Relaxed surfaces of Sb2Be5Te4 (Pnma)

Miller indices refer to the conventional cell with roughly a = 44.9 Å, b = 4.0 Å, c = 5.7 Å. A slab's termination, or an adsorbate's site, needn't be the most stable one. Unless it was free, the lattice is the bulk crystal's, which may come from another functional.

A (100) slab (20 Be, 8 Sb and 16 Te atoms), relaxed in r2SCAN+rVV10 with the first 33 atoms held:
44
Lattice="4.0486 0 0 0 5.7062 0 0 0 56.8117" pbc="T T F"
Te 1.012 0.778 13.085
Be 3.036 5.071 13.083
Be 1.012 2.22 15.065
Te 3.036 3.632 15.064
Te 1.012 0.778 17.047
Be 3.036 5.076 17.043
Be 1.012 2.234 19.032
Te 3.036 3.615 19.005
Sb 1.012 0.645 20.883
Be 3.036 5.068 20.951
Sb 3.036 3.799 23.051
Sb 1.012 1.907 23.381
Be 1.012 0.638 25.481
Sb 3.036 5.061 25.549
Te 1.012 2.092 27.427
Be 3.036 3.472 27.4
Be 1.012 0.63 29.389
Te 3.036 4.928 29.385
Te 1.012 2.074 31.368
Be 3.036 3.487 31.367
Be 1.012 0.635 33.349
Te 3.036 4.928 33.347
Te 1.012 2.075 35.33
Be 3.036 3.488 35.328
Be 1.012 0.634 37.31
Te 3.036 4.927 37.309
Te 1.012 2.075 39.292
Be 3.036 3.483 39.287
Te 3.036 4.945 41.249
Be 1.012 0.619 41.277
Sb 1.012 2.208 43.127
Be 3.036 3.491 43.196
Sb 3.036 4.76 45.295
Te 3.036 3.713 7.009
Be 1.012 2.6 7.618
Te 1.012 0.761 9.125
Be 3.036 5.054 9.063
Be 1.012 2.22 11.115
Te 3.036 3.64 11.092
Sb 1.012 0.952 45.641
Be 1.012 2.205 47.788
Sb 3.036 3.489 47.79
Be 3.036 5.473 49.159
Te 1.012 0.852 49.815

A (100) slab (20 Be, 8 Sb and 16 Te atoms), relaxed in r2SCAN+rVV10:
44
Lattice="4.0486 0 0 0 5.7062 0 0 0 56.7898" pbc="T T F"
Te 1.012 0.837 7.009
Be 3.036 5.43 7.619
Be 1.012 2.179 9.063
Te 3.036 3.591 9.126
Te 1.012 0.761 11.093
Be 3.036 5.053 11.115
Be 1.012 2.209 13.084
Te 3.036 3.591 13.069
Sb 1.012 0.624 14.938
Be 3.036 5.048 15.012
Sb 3.036 3.78 17.11
Sb 1.012 1.888 17.437
Be 1.012 0.62 19.537
Sb 3.036 5.044 19.606
Te 1.012 2.075 21.483
Be 3.036 3.455 21.456
Be 1.012 0.613 23.446
Te 3.036 4.912 23.441
Te 1.012 2.057 25.424
Be 3.036 3.47 25.423
Be 1.012 0.618 27.405
Te 3.036 4.911 27.404
Te 1.012 2.058 29.386
Be 3.036 3.471 29.385
Be 1.012 0.616 31.367
Te 3.036 4.911 31.365
Te 1.012 2.059 33.349
Be 3.036 3.466 33.344
Be 1.012 0.602 35.333
Te 3.036 4.928 35.307
Sb 1.012 2.191 37.184
Be 3.036 3.473 37.253
Sb 3.036 4.741 39.353
Sb 1.012 0.927 39.68
Be 1.012 2.195 41.778
Sb 3.036 3.477 41.851
Te 1.012 0.738 43.721
Be 3.036 5.063 43.705
Be 1.012 2.2 45.675
Te 3.036 3.614 45.697
Te 1.012 0.738 47.664
Be 3.036 5.032 47.727
Be 1.012 2.576 49.17
Te 3.036 3.69 49.781
